Relaxed point defects in SnO2 (I41/amd)

Each is one defect in a periodic cell, named by the atoms that it adds and removes. Nearby atoms may have rearranged, and its site needn't be the most stable one. Unless it was free, the lattice is the bulk crystal's, which may come from another functional.

One O vacancy (O35Sn18, charge +1, atomic moments summing to 0.7 μB), loosely relaxed in r2SCAN:
53
Lattice="-5.9985 -5.9985 -5.1031 -5.9985 5.9985 -5.103 5.9985 -5.9985 -5.1031" pbc="T T T"
Sn -5.998 -3.937 -12.704
O -4.012 -7.874 -12.282
O -4.01 -4.118 -12.282
O -1.99 -8.049 -10.689
O -1.989 -3.954 -10.689
O -5.997 -3.954 -10.64
Sn -3.98 -7.997 -10.195
Sn -3.98 -4.002 -10.195
O 0.004 -6 -9.754
O -3.981 -6 -9.736
O -7.999 -2 -9.748
O -3.982 -2 -9.747
O 0.003 -10.084 -9.642
O 0.003 -1.914 -9.635
O -3.943 -8.004 -8.121
O -0.005 -7.998 -8.145
O -3.945 -3.994 -8.121
O -0.006 -4.005 -8.144
O -7.954 0 -8.133
O -4.057 -0.001 -8.131
Sn -3.969 -5.999 -7.668
Sn 0.001 -6.001 -7.667
Sn -7.995 -1.994 -7.669
Sn -4.001 -1.994 -7.669
Sn -7.994 1.993 -7.669
Sn -4.002 1.992 -7.668
Sn 0.001 -2.071 -7.597
O -5.998 -5.997 -7.234
O -1.983 -5.995 -7.193
O 1.983 -5.994 -7.192
O -5.998 -2.049 -7.194
O -1.987 -1.877 -7.181
O -1.988 1.879 -7.181
O -5.998 2.056 -7.194
O -3.992 -6.005 -5.595
O 0.001 -6.006 -5.588
O 3.994 -6.005 -5.594
O -4.007 -2.048 -5.585
O -4.007 2.041 -5.584
O 0.001 -2.053 -5.535
Sn -1.988 -6 -5.11
Sn 1.989 -6 -5.109
Sn -5.998 -2.005 -5.123
Sn -2.017 -1.998 -5.092
Sn -5.998 2.004 -5.122
Sn -2.016 1.996 -5.092
O -2 -4.001 -4.645
O 2.015 -4.002 -4.643
O -2.001 -0.002 -4.633
O -2.068 -2.005 -3.019
O -2.066 2.005 -3.019
Sn -2.029 0 -2.564
Sn 0.001 -0.001 -0.09

One Sn vacancy (O36Sn17, charge -4), loosely relaxed in r2SCAN:
53
Lattice="-5.9985 -5.9985 -5.1031 -5.9985 5.9985 -5.103 5.9985 -5.9985 -5.1031" pbc="T T T"
Sn -5.998 -4.088 -12.864
O -8.01 -3.96 -12.292
O -3.988 -3.968 -12.291
O -2.01 -7.978 -10.681
O -2.009 -4.027 -10.681
O -5.998 -3.903 -10.682
Sn 0 -8.033 -10.162
Sn -4.026 -4.029 -10.207
Sn 0.001 -3.967 -10.163
O 0.003 -6.001 -9.758
O 0.008 -9.961 -9.742
O -3.89 -6.001 -9.73
O -7.965 -2.012 -9.734
O -4.023 -2.013 -9.735
O 0.009 -2.039 -9.745
O -3.982 -8.011 -8.124
O -0.004 -7.986 -8.065
O -3.968 -3.989 -8.123
O -0.006 -4.013 -8.066
O -7.991 -0.002 -8.135
O -4.016 -0.002 -8.137
O -6 -5.983 -7.877
Sn 0.001 -1.912 -7.764
Sn -0.001 -5.999 -7.656
Sn -8.002 -2.005 -7.656
Sn -3.996 -2.004 -7.656
Sn -8.001 2 -7.656
Sn -3.996 2 -7.656
Sn -4.088 -6.001 -7.549
O -0.012 -0.001 -7.445
O -1.988 -6.001 -7.246
O 1.985 -5.999 -7.247
O -5.999 -1.987 -7.178
O -2.011 -2.032 -7.19
O 2.01 -2.026 -7.188
O -5.999 1.984 -7.178
O -3.964 -6.005 -5.569
O -0.001 -6.001 -5.554
O 3.962 -6.006 -5.571
O 0 -2.106 -5.582
O -3.988 -1.976 -5.578
O -3.988 1.967 -5.579
Sn -2.035 -6.001 -5.15
Sn 2.033 -6.001 -5.152
Sn -1.972 -1.974 -5.107
Sn 1.971 -1.973 -5.105
Sn -1.972 1.97 -5.105
O -1.971 -3.991 -4.631
O 1.98 -3.99 -4.632
O -2.099 -0.003 -4.63
O -2.03 -2.012 -3.022
O -2.042 2.009 -3.021
Sn -1.914 -0.002 -2.449

One Sn vacancy (O36Sn17, charge -3, atomic moments summing to 0.8 μB), loosely relaxed in r2SCAN:
53
Lattice="-5.9985 -5.9985 -5.1031 -5.9985 5.9985 -5.103 5.9985 -5.9985 -5.1031" pbc="T T T"
Sn -5.998 -4.085 -12.843
O -8.008 -3.96 -12.294
O -3.99 -3.965 -12.293
O -2.006 -7.998 -10.678
O -2.006 -4.009 -10.679
O -5.998 -3.89 -10.68
Sn 0 -8.024 -10.183
Sn -4.026 -4.027 -10.206
Sn 0.001 -3.975 -10.184
O 0.008 -9.991 -9.765
O 0.005 -6 -9.751
O 0.009 -2.006 -9.769
O -3.887 -6.001 -9.737
O -7.99 -2.008 -9.737
O -3.995 -2.008 -9.738
O -3.974 -8.01 -8.124
O -0.006 -7.997 -8.095
O -3.968 -3.991 -8.122
O -0.006 -4 -8.096
O -7.989 -0.002 -8.128
O -4.02 -0.002 -8.129
O -6 -5.99 -7.83
Sn -0.002 -5.999 -7.657
Sn -8.003 -2.009 -7.657
Sn -3.994 -2.009 -7.657
Sn 0 -1.915 -7.743
Sn -8.003 2.004 -7.657
Sn -3.994 2.004 -7.658
Sn -4.091 -6.001 -7.574
O -0.011 -0.001 -7.462
O -2.002 -5.999 -7.22
O 1.999 -5.999 -7.222
O -5.999 -1.982 -7.184
O -2.009 -2.033 -7.192
O 2.008 -2.029 -7.19
O -5.999 1.982 -7.184
O 0 -6.002 -5.563
O 0 -2.117 -5.58
O -3.991 -1.999 -5.576
O -3.991 1.989 -5.577
O -3.992 -6.006 -5.543
O 3.988 -6.006 -5.544
Sn -2.024 -6.001 -5.13
Sn 2.022 -6.001 -5.131
Sn -1.972 -1.976 -5.105
Sn 1.972 -1.975 -5.104
Sn -1.972 1.972 -5.104
O -1.993 -3.996 -4.635
O 2.004 -3.996 -4.636
O -2.102 -0.003 -4.637
O -2.037 -2.011 -3.021
O -2.043 2.007 -3.02
Sn -1.911 -0.002 -2.472

One interstitial O atom (O37Sn18, charge -2), loosely relaxed in r2SCAN:
55
Lattice="-5.9985 -5.9985 -5.1031 -5.9985 5.9985 -5.103 5.9985 -5.9985 -5.1031" pbc="T T T"
O -5.903 -6.009 -13.283
Sn -6.005 -4.018 -12.811
O -4.038 -7.928 -12.335
O -4.008 -3.971 -12.312
O -8 -3.92 -12.33
O -2 -8.013 -10.694
O -1.998 -4.055 -10.738
O -6.016 -4.037 -10.735
Sn -7.997 -3.991 -10.217
Sn -4.003 -3.994 -10.215
Sn -11.958 -0.029 -10.214
Sn -4.038 -0.027 -10.217
O -0.022 -10.015 -9.791
O -3.985 -6.018 -9.809
O -0.001 -6.019 -9.813
O -7.992 -1.983 -9.773
O -4.044 -2.009 -9.787
O 0.05 -2.012 -9.787
O 0.026 -8.005 -8.198
O -4.391 -4.053 -8.186
O 0.38 -4.052 -8.185
O -8.004 0.022 -8.182
O -4.112 -0.009 -8.182
O -8.004 -3.95 -8.097
O -2.007 -3.105 -8.09
Sn -4.014 -5.996 -7.725
Sn 0.016 -5.998 -7.73
Sn -3.721 -2.05 -7.681
Sn -0.288 -2.053 -7.685
Sn -7.999 -1.961 -7.667
Sn -7.998 2.009 -7.685
Sn -3.995 1.983 -7.707
O -2 -6.028 -7.258
O 2.011 -6.097 -7.171
O -5.96 -1.931 -7.232
O -5.992 2.03 -7.209
O -2.003 -1.013 -6.851
O -3.974 -5.971 -5.637
O -0.022 -5.972 -5.642
O -3.967 -2.17 -5.59
O -0.035 -2.171 -5.596
O -3.98 1.958 -5.63
O 3.999 -5.999 -5.517
Sn -1.998 -5.968 -5.159
Sn -5.972 -2.023 -5.198
Sn 1.968 -2.021 -5.2
Sn -5.992 2.003 -5.114
Sn -2.001 -1.903 -5.046
O -1.991 -3.969 -4.651
O 2.036 -4.016 -4.687
O -1.982 0.068 -4.484
O 1.957 -2.004 -3.096
O -2.009 -1.982 -2.99
Sn -1.996 0.045 -2.472
O -0.01 -0.101 -2.063

One interstitial Sn atom (O36Sn19, charge +4), loosely relaxed in r2SCAN:
55
Lattice="-5.9985 -5.9985 -5.1031 -5.9985 5.9985 -5.103 5.9985 -5.9985 -5.1031" pbc="T T T"
O -5.956 -6.03 -13.28
Sn -6.02 -4 -12.752
O -3.987 -7.999 -12.227
O -3.989 -4.081 -12.23
O -6.061 -4.025 -10.691
O -2.002 -8.02 -10.64
O -1.998 -3.883 -10.538
Sn -0.008 -8.01 -10.171
Sn -4.165 -4.157 -10.209
Sn -7.998 -3.992 -10.18
Sn -7.996 -0.025 -10.18
O -4.005 -2.011 -9.869
O 0.007 -2.011 -9.871
Sn -1.998 -2.011 -9.844
O 0.027 -9.961 -9.714
O -3.992 -6.056 -9.714
O 0.016 -6.057 -9.714
O -7.982 -2.009 -9.697
O -4.062 -3.987 -8.175
O 0.053 -3.987 -8.176
O -4.054 -0.032 -8.174
O 0.067 -8.008 -8.097
O -8.012 -0.026 -8.098
O -2.002 -2.014 -7.84
Sn -3.977 -6.018 -7.648
Sn -0.019 -6.018 -7.649
Sn -7.999 -2.007 -7.617
Sn -4.096 -2.01 -7.612
Sn 0.094 -2.009 -7.618
Sn -8.001 1.931 -7.641
Sn -3.979 2.001 -7.648
O -1.999 -5.972 -7.19
O -2 1.964 -7.19
O -6.01 -5.923 -7.128
O 2.013 -5.93 -7.127
O -6.015 -2 -7.122
O -6.014 1.911 -7.13
O -3.935 -6.02 -5.587
O -0.061 -6.007 -5.589
O -3.888 -2.011 -5.61
O -0.113 -2.01 -5.615
O -3.937 1.987 -5.587
O 3.999 -6.135 -5.433
Sn -5.831 -5.863 -5.108
Sn 1.831 -5.864 -5.106
Sn 2 -2.01 -5.071
Sn -5.832 1.843 -5.109
Sn -2.001 -2.008 -4.903
O -1.995 -4.001 -4.584
O 1.995 -3.963 -4.61
O -1.994 -0.016 -4.581
O 1.91 -2.008 -2.997
O -2.012 2.009 -2.994
O -2.004 -2.006 -2.831
Sn -1.998 0.053 -2.533

One interstitial Sn atom (O36Sn19, charge +2), loosely relaxed in r2SCAN:
55
Lattice="-5.9985 -5.9985 -5.1031 -5.9985 5.9985 -5.103 5.9985 -5.9985 -5.1031" pbc="T T T"
Sn -6.029 -4.012 -12.799
O -3.982 -7.995 -12.28
O -4.008 -4.087 -12.311
O -2.001 -8.006 -10.688
O -6.058 -4.104 -10.734
O -1.999 -3.85 -10.671
Sn -4.139 -4.095 -10.268
Sn -3.969 -8.005 -10.194
Sn -0.034 -7.999 -10.189
O -4.171 -2.008 -9.953
O 0.191 -2.002 -9.954
O -0.064 -9.992 -9.754
O -3.925 -6.012 -9.753
O -0.065 -6.007 -9.75
O -7.995 -2.001 -9.761
Sn -1.997 -2.003 -9.618
O -4.009 -3.958 -8.206
O -0.001 -3.954 -8.202
O -4.003 -0.054 -8.203
O -0.01 -0.048 -8.205
O 0.021 -7.999 -8.117
O -8.001 -3.984 -8.139
O -8.001 -0.017 -8.138
Sn -3.972 -5.993 -7.694
Sn -0.029 -5.989 -7.691
Sn -7.997 -2.001 -7.671
Sn -7.995 1.966 -7.69
Sn -3.974 1.981 -7.695
Sn -4.049 -2.008 -7.55
Sn 0.049 -2 -7.556
O -2.001 -5.991 -7.221
O -5.99 -5.922 -7.202
O 1.99 -5.915 -7.202
O -6.016 -1.997 -7.172
O -5.99 1.917 -7.202
O -2.002 1.994 -7.223
O -2.001 -2 -7.01
O 3.997 -6.152 -5.567
O -3.94 -5.894 -5.629
O -0.06 -5.905 -5.627
O -3.939 1.886 -5.63
O -4.037 -2.003 -5.5
O 0.035 -2.001 -5.505
Sn -5.857 -5.914 -5.159
Sn 1.857 -5.921 -5.159
Sn -5.856 1.911 -5.159
Sn -2.001 -5.999 -5.115
Sn -2 1.998 -5.118
Sn -2.001 -1.998 -5.011
O 2.067 -3.998 -4.65
O -1.992 -3.998 -4.619
O -1.992 -0.001 -4.617
O 1.97 -2.006 -3.017
O -2.005 -1.999 -2.934
Sn -1.998 0.034 -2.585

One interstitial Sn atom (O36Sn19, charge +3, atomic moments summing to 0.8 μB), loosely relaxed in r2SCAN:
55
Lattice="-5.9985 -5.9985 -5.1031 -5.9985 5.9985 -5.103 5.9985 -5.9985 -5.1031" pbc="T T T"
O -5.948 -6.019 -13.291
Sn -6.02 -3.993 -12.771
O -3.982 -7.995 -12.256
O -3.99 -4.069 -12.258
O -2 -8.008 -10.657
O -6.06 -4.01 -10.704
O -1.998 -3.891 -10.55
Sn -3.994 -8.001 -10.196
Sn -0.009 -8.002 -10.193
Sn -4.162 -4.145 -10.229
Sn -7.999 -3.985 -10.202
Sn -7.998 -0.02 -10.202
O -4.011 -2.003 -9.893
Sn -1.993 -2.001 -9.87
O 0.018 -2.003 -9.899
O 0.027 -9.954 -9.739
O -4.004 -6.049 -9.738
O 0.024 -6.049 -9.738
O -7.985 -2.003 -9.727
O -4.063 -3.981 -8.186
O 0.056 -3.983 -8.187
O -4.06 -0.022 -8.185
O 0.051 -8 -8.113
O -8.009 -3.983 -8.115
O -8.01 -0.021 -8.116
O -2.003 -2.005 -7.859
Sn -3.978 -6.008 -7.666
Sn -0.019 -6.009 -7.666
Sn -8 1.94 -7.662
Sn -3.98 2.007 -7.667
Sn -8 -2.002 -7.642
Sn -4.096 -2.003 -7.626
Sn 0.095 -2.002 -7.637
O -1.999 -5.956 -7.214
O -6.009 -5.924 -7.156
O 2.011 -5.929 -7.154
O -6.021 -1.996 -7.15
O -6.011 1.923 -7.157
O -2.001 1.961 -7.214
O -3.937 -6.013 -5.6
O -0.062 -6.007 -5.601
O -3.902 -2.006 -5.618
O -0.098 -2.003 -5.626
O -3.937 1.997 -5.602
O 3.999 -6.111 -5.445
Sn -5.836 -5.86 -5.128
Sn 1.834 -5.858 -5.125
Sn -5.835 1.855 -5.127
Sn -1.999 -2.002 -4.935
O -1.993 -4 -4.612
O 1.987 -3.955 -4.635
O -1.994 -0.005 -4.61
O 1.933 -2 -3.012
O -2.003 -2.001 -2.864
Sn -1.998 0.056 -2.556

O in place of one Sn atom (O37Sn17, charge +2, atomic moments summing to 1.6 μB), loosely relaxed in r2SCAN:
54
Lattice="-5.9985 -5.9985 -5.1031 -5.9985 5.9985 -5.103 5.9985 -5.9985 -5.1031" pbc="T T T"
Sn -5.988 -3.955 -12.736
O -7.986 -3.999 -12.366
O -4.003 -7.916 -12.289
O -4.01 -4.1 -12.315
O -2.015 -8.024 -10.688
O -2.018 -4.07 -10.694
O -5.993 -3.814 -10.668
O -1.14 -10.806 -10.345
Sn -8.001 -3.991 -10.284
Sn -4 -4.041 -10.214
Sn -8.038 -0.059 -10.215
Sn -4.198 -0.036 -10.099
O -0.036 -10.044 -9.792
O 0.017 -5.994 -9.761
O -8.095 -2.027 -9.759
O -4.145 -6.03 -9.708
O 0.06 -2.058 -9.709
O -3.862 -2.004 -9.741
O 0.114 -8.018 -8.223
O -4.024 -4.053 -8.124
O 0.065 -4.099 -8.091
O -7.933 -0.044 -8.15
O -4.082 -0.039 -8.08
Sn -0.047 -6.048 -7.689
Sn -3.988 -2.062 -7.663
Sn 0.028 -2.092 -7.713
Sn -8.032 -2.039 -7.681
Sn -8.001 1.943 -7.669
Sn -4.022 1.985 -7.658
Sn -4.046 -6.041 -7.63
O -0.052 -0.007 -7.586
O -2.045 -6.09 -7.207
O -6.018 -2.079 -7.247
O -1.988 -2.012 -7.246
O -6.018 1.998 -7.206
O 2.126 -6.065 -6.988
O -0.068 -6.09 -5.629
O 0.003 -2.243 -5.611
O -4.006 -2.073 -5.6
O -3.988 1.916 -5.618
O -4.076 -6.025 -5.529
Sn -1.975 -2.094 -5.187
Sn -6.009 -1.929 -5.201
Sn 1.966 -2.019 -5.116
Sn -5.994 2.01 -5.118
O -1.956 -0.044 -4.805
O -2.097 -4.07 -4.661
O 2.09 -4.062 -4.635
O -2.01 -2.034 -3.096
O -2.125 1.954 -3.105
O 1.891 -2.019 -3.029
Sn -2.114 -0.044 -2.808
O -0.205 0.176 -2.069
O -0.659 -0.013 -0.633

O in place of one Sn atom (O37Sn17, charge +4, atomic moments summing to 1.7 μB), loosely relaxed in r2SCAN:
54
Lattice="-5.9985 -5.9985 -5.1031 -5.9985 5.9985 -5.103 5.9985 -5.9985 -5.1031" pbc="T T T"
Sn -5.931 -3.77 -12.576
O -4.034 -7.931 -12.341
O -3.982 -3.996 -12.258
O -7.942 -3.855 -12.321
O -1.022 -1.329 -10.776
O -1.999 -8.09 -10.727
O -1.956 -3.958 -10.721
O -5.968 -3.916 -10.579
Sn -8.002 -3.959 -10.251
Sn -4.015 -7.98 -10.24
Sn -3.928 -3.991 -10.191
O 0.009 -1.877 -10.064
Sn -4.293 0.017 -10.06
O -3.949 -5.991 -9.761
O 0.088 -5.974 -9.756
O -8.063 -2.004 -9.756
O -3.878 -1.942 -9.758
O 0.158 -10.35 -9.628
O -0.59 0.568 -9.375
O 0.093 -7.968 -8.297
O 0.089 -3.923 -8.292
O -4.112 -4.01 -8.151
O -8.059 0.002 -8.17
O -3.995 0.023 -8.059
O -0.236 0.124 -8.085
Sn -3.889 -5.991 -7.693
Sn -0.002 -5.94 -7.696
Sn -8.024 -1.988 -7.716
Sn -4.009 -2.023 -7.689
Sn -0.012 -2.027 -7.659
Sn -7.994 1.979 -7.716
Sn -3.959 2.065 -7.682
O -1.944 -6.002 -7.287
O -1.997 -2.052 -7.269
O -6.022 -1.937 -7.27
O -5.988 1.997 -7.285
O 2.015 -5.966 -6.986
O -4.078 -5.935 -5.719
O -0.131 -6.035 -5.631
O -4.042 -2.133 -5.628
O -0.014 -1.963 -5.62
O -3.995 2.067 -5.625
Sn -2.146 -6.001 -5.15
Sn -2.023 -2.064 -5.192
Sn -6.018 -1.873 -5.237
Sn -5.975 1.921 -5.247
O -2.099 -0.006 -4.808
O -1.961 -4.015 -4.677
O 2.088 -4.016 -4.662
O -2.109 -1.999 -3.124
O 1.863 -1.962 -3.072
O -1.949 1.936 -3.047
Sn -2.248 -0.03 -2.807
O -0.569 -0.463 -1.5

O in place of one Sn atom (O37Sn17, charge -2), loosely relaxed in r2SCAN:
54
Lattice="-5.9985 -5.9985 -5.1031 -5.9985 5.9985 -5.103 5.9985 -5.9985 -5.1031" pbc="T T T"
Sn -5.99 -4.094 -12.708
O -3.976 -3.967 -12.287
O -7.997 -3.939 -12.265
O -1.986 -7.999 -10.702
O -1.984 -4.086 -10.686
O -5.974 -3.855 -10.618
O -0.542 -11.439 -10.215
Sn -4.016 -7.977 -10.205
Sn -7.988 -4.004 -10.208
Sn -3.973 -4.036 -10.203
Sn -4.011 0.011 -10.16
Sn 0.006 -3.96 -10.144
O -0.365 -10.09 -9.687
O -3.876 -6.011 -9.735
O 0.084 -6.012 -9.743
O -7.997 -2.001 -9.749
O -3.843 -1.98 -9.742
O -0.096 -2.036 -9.704
O 0.081 -8.097 -8.208
O -3.955 -8.016 -8.133
O -3.955 -3.998 -8.146
O -7.981 -0.009 -8.147
O -3.986 -0.009 -8.085
O 0.087 -4.058 -8.049
Sn 0.057 -6.052 -7.656
Sn -8.012 -1.998 -7.685
Sn -3.958 -2.037 -7.655
Sn 0.016 -1.937 -7.725
Sn -7.973 1.978 -7.654
Sn -4.059 -6.012 -7.581
Sn -3.995 2.019 -7.625
O 0 -0.01 -7.442
O -1.936 -6.077 -7.261
O -1.998 -2.055 -7.163
O -5.986 -2.009 -7.224
O 2.022 -2.031 -7.177
O -5.985 1.987 -7.162
O 2.102 -6.075 -7.101
O 0.018 -6.08 -5.569
O -3.959 -5.895 -5.603
O 4.096 -5.613 -5.625
O -4.015 -2.146 -5.568
O 0.017 -2.117 -5.573
O -3.994 2.004 -5.561
Sn -2.035 -6.001 -5.166
Sn -6.006 -1.982 -5.15
Sn -1.959 -2.021 -5.106
O -2.136 -0.019 -4.693
O -1.902 -4.012 -4.623
O 2.002 -4.01 -4.609
O -2.043 -2.02 -3.024
O -2.051 2.002 -3.046
O 0.012 -0.028 -2.763
Sn -1.903 -0.006 -2.601

O in place of one Sn atom (O37Sn17, charge -4), loosely relaxed in r2SCAN:
54
Lattice="-5.9985 -5.9985 -5.1031 -5.9985 5.9985 -5.103 5.9985 -5.9985 -5.1031" pbc="T T T"
Sn -5.964 -4.164 -12.741
O -5.865 -6.072 -12.284
O -3.963 -3.952 -12.237
O -2.053 -7.716 -10.751
O -1.979 -4.074 -10.67
O -5.988 -3.876 -10.63
O -0.706 -9.816 -10.301
Sn -3.995 -4.047 -10.174
Sn 0.018 -3.941 -10.16
O 0.093 -5.981 -9.764
O -3.946 -6.014 -9.714
O -7.965 -2.045 -9.745
O -4.013 -2.042 -9.721
O 0.021 -2.021 -9.709
O 0.345 -10.563 -9.573
O -3.928 -8.051 -8.156
O 0.026 -8.088 -8.187
O -8.047 -0.016 -8.168
O -3.957 -4.016 -8.092
O -0.057 -4.043 -8.07
O -3.994 -0.014 -8.14
Sn 0.027 -6.05 -7.678
Sn -8.017 -2.015 -7.682
Sn -4 -2.021 -7.662
Sn -0.003 -1.942 -7.73
Sn -7.991 1.967 -7.659
Sn -3.974 1.978 -7.674
Sn -4.073 -6.05 -7.572
O -1.951 -6.075 -7.282
O 1.995 -6.008 -7.255
O -6.003 -1.868 -7.259
O 2 -2.176 -7.208
O -2.021 -1.995 -7.176
O -5.985 1.976 -7.185
O -1.982 1.958 -7.179
O 3.962 -6.183 -5.572
O -3.921 -6.12 -5.613
O 0.019 -6.056 -5.572
O -0.008 -2.222 -5.551
O -4.025 -2.084 -5.583
O -3.974 1.979 -5.591
Sn -2.012 -6.032 -5.174
Sn 2.049 -6.03 -5.152
Sn -1.983 -2.01 -5.099
Sn 1.966 -1.989 -5.134
Sn -6.039 -1.943 -5.149
Sn -1.97 1.937 -5.085
O 2.048 -4.018 -4.657
O -1.98 -4.027 -4.647
O -2.117 -0.037 -4.621
O -2.05 -2.051 -3.029
O -1.986 1.979 -3.009
O 0.009 -0.097 -2.751
Sn -1.894 -0.039 -2.436

O in place of one Sn atom (O37Sn17, charge +3, atomic moments summing to 2.5 μB), loosely relaxed in r2SCAN:
54
Lattice="-5.9985 -5.9985 -5.1031 -5.9985 5.9985 -5.103 5.9985 -5.9985 -5.1031" pbc="T T T"
Sn -6.016 -3.972 -12.717
O -4.031 -4.102 -12.321
O -2.015 -8.021 -10.696
O -2.02 -3.987 -10.699
O -6.012 -3.834 -10.665
Sn -8.016 -3.98 -10.262
Sn -4.016 -4.006 -10.24
Sn -8.06 -0.043 -10.194
Sn -4.225 -0.014 -10.081
O -0.119 -10.06 -9.755
O -4.097 -6.019 -9.761
O -3.844 -1.969 -9.753
O 0.025 -6.034 -9.742
O 0.347 -2.084 -9.714
O -8.138 -2.012 -9.749
O 0.079 -8.041 -8.225
O -0.027 -4.086 -8.153
O -4.062 -4.025 -8.176
O -8.011 -0.029 -8.135
O -4.112 -0.022 -8.059
Sn -0.048 -6.065 -7.673
Sn -4.031 -6.009 -7.709
Sn -8.035 -2.028 -7.677
Sn -3.999 -2.049 -7.671
O -0.085 -0.046 -7.746
Sn -8.022 1.967 -7.684
Sn 0.01 -2.126 -7.628
Sn -4.026 2.004 -7.645
O -6.026 -2.043 -7.252
O -2.058 -6.084 -7.193
O -1.989 -1.996 -7.244
O 1.979 -2.004 -7.19
O -6.029 1.996 -7.214
O -2.014 1.988 -7.228
O 2.073 -6.011 -6.99
O -4.035 -5.665 -5.672
O -0.092 -6.102 -5.621
O -0.007 -2.184 -5.566
O -4.018 -2.11 -5.611
O -4.024 1.969 -5.581
O 4.956 -4.983 -5.18
Sn -2.008 -2.077 -5.166
Sn -6.016 -1.968 -5.204
Sn -6.034 1.911 -5.155
Sn 1.984 -2.028 -5.112
O -2.009 -0.031 -4.786
O -1.99 -4.051 -4.655
O 2.102 -4.055 -4.624
O -2.092 -2.019 -3.082
O -2.037 1.955 -3.081
O 1.898 -2 -3.034
Sn -2.155 -0.03 -2.789
O -0.21 -0.062 -2.019
O -0.295 -0.163 -0.594

O in place of one Sn atom (O37Sn17, charge +1, atomic moments summing to 0.8 μB), loosely relaxed in r2SCAN:
54
Lattice="-5.9985 -5.9985 -5.1031 -5.9985 5.9985 -5.103 5.9985 -5.9985 -5.1031" pbc="T T T"
Sn -5.975 -4.047 -12.753
O -7.99 -3.942 -12.352
O -3.985 -4.021 -12.297
O -2.007 -8.008 -10.677
O -2.001 -4.089 -10.676
O -5.986 -3.908 -10.675
O -1.132 -10.754 -10.398
Sn -7.987 -3.977 -10.281
Sn -3.994 -4.047 -10.209
Sn -8.116 -0.05 -10.244
Sn -4.23 -0.04 -10.07
O -0.005 -10.037 -9.827
O -4.104 -6.032 -9.694
O 0.075 -6.006 -9.737
O -0.104 -2.07 -9.724
O -7.99 -2.026 -9.741
O -3.879 -2 -9.729
O 0.101 -8.053 -8.196
O 0.097 -4.075 -8.091
O -4.06 -4.045 -8.139
O -7.996 -0.04 -8.149
O -4.064 -0.038 -8.05
O -0.097 -0.022 -7.784
Sn -0.028 -6.047 -7.664
Sn -8.024 -2.028 -7.677
Sn 0.012 -2.022 -7.711
Sn -7.992 1.944 -7.665
Sn -4.027 -6.041 -7.597
Sn -3.99 -2.075 -7.643
Sn -4.008 1.999 -7.645
O -2 -6.075 -7.267
O -2.003 -2.101 -7.223
O -6.016 -2.049 -7.221
O 2.001 -2.004 -7.186
O -6.008 1.968 -7.186
O 2.114 -6.069 -6.964
O -4.044 -6.078 -5.616
O -0.098 -6.071 -5.604
O 0.003 -2.152 -5.605
O -4.009 -2.08 -5.577
O -3.987 1.983 -5.596
Sn -1.979 -2.101 -5.173
Sn -6.006 -1.944 -5.164
Sn 1.974 -2.016 -5.118
Sn -5.984 1.98 -5.097
O -2.011 -0.04 -4.811
O -2.01 -4.057 -4.636
O 2.079 -4.07 -4.63
O -2.005 -2.022 -3.08
O -2.116 1.956 -3.101
O 1.881 -2.027 -3.048
Sn -2.136 -0.034 -2.808
O -0.224 0.152 -2.105
O -0.68 0.009 -0.668

O in place of one Sn atom (O37Sn17, charge -1, atomic moments summing to 0.9 μB), loosely relaxed in r2SCAN:
54
Lattice="-5.9985 -5.9985 -5.1031 -5.9985 5.9985 -5.103 5.9985 -5.9985 -5.1031" pbc="T T T"
Sn -5.985 -4.059 -12.707
O -3.982 -7.979 -12.281
O -3.978 -4 -12.289
O -7.99 -3.914 -12.271
O -1.986 -7.983 -10.699
O -1.985 -4.116 -10.687
O -5.972 -3.944 -10.632
O -0.553 -11.441 -10.204
Sn -4.011 -7.982 -10.206
Sn -7.995 -3.999 -10.207
Sn -3.96 -4.036 -10.199
Sn 0.011 -3.968 -10.154
Sn -4.05 0.005 -10.134
O -0.369 -10.097 -9.731
O -3.965 -6.013 -9.712
O 0.095 -6.002 -9.733
O -0.095 -2.053 -9.713
O -7.968 -2.009 -9.748
O -3.861 -1.985 -9.744
O 0.095 -8.103 -8.238
O -7.969 -0.013 -8.151
O -3.941 -4.004 -8.146
O -3.98 -0.011 -8.078
O 0.107 -4.064 -8.042
O -0.095 0.006 -7.8
Sn 0.057 -6.052 -7.655
Sn -8.013 -1.999 -7.687
Sn -3.952 -2.043 -7.655
Sn 0.018 -1.97 -7.733
Sn -7.963 1.969 -7.655
Sn -4.026 -6.013 -7.576
Sn -3.995 2.019 -7.624
O -6.001 -5.913 -7.509
O -1.93 -6.102 -7.268
O -1.992 -2.062 -7.164
O -5.984 -2.015 -7.232
O -5.981 1.971 -7.159
O 2.108 -6.089 -7.072
O 0.008 -6.087 -5.578
O -3.941 -5.895 -5.596
O 4.102 -5.618 -5.578
O -4.009 -2.131 -5.566
O 0.019 -2.024 -5.598
O -3.985 1.977 -5.562
Sn -2.027 -6.005 -5.157
Sn -6 -1.944 -5.176
Sn -1.959 -2.035 -5.11
O -2.05 -0.023 -4.678
O -1.872 -4.01 -4.623
O 1.989 -4.008 -4.612
O -2.002 -2.017 -3.021
O 1.984 -2.013 -3.029
O -2.081 1.995 -3.039
Sn -1.935 -0.01 -2.603
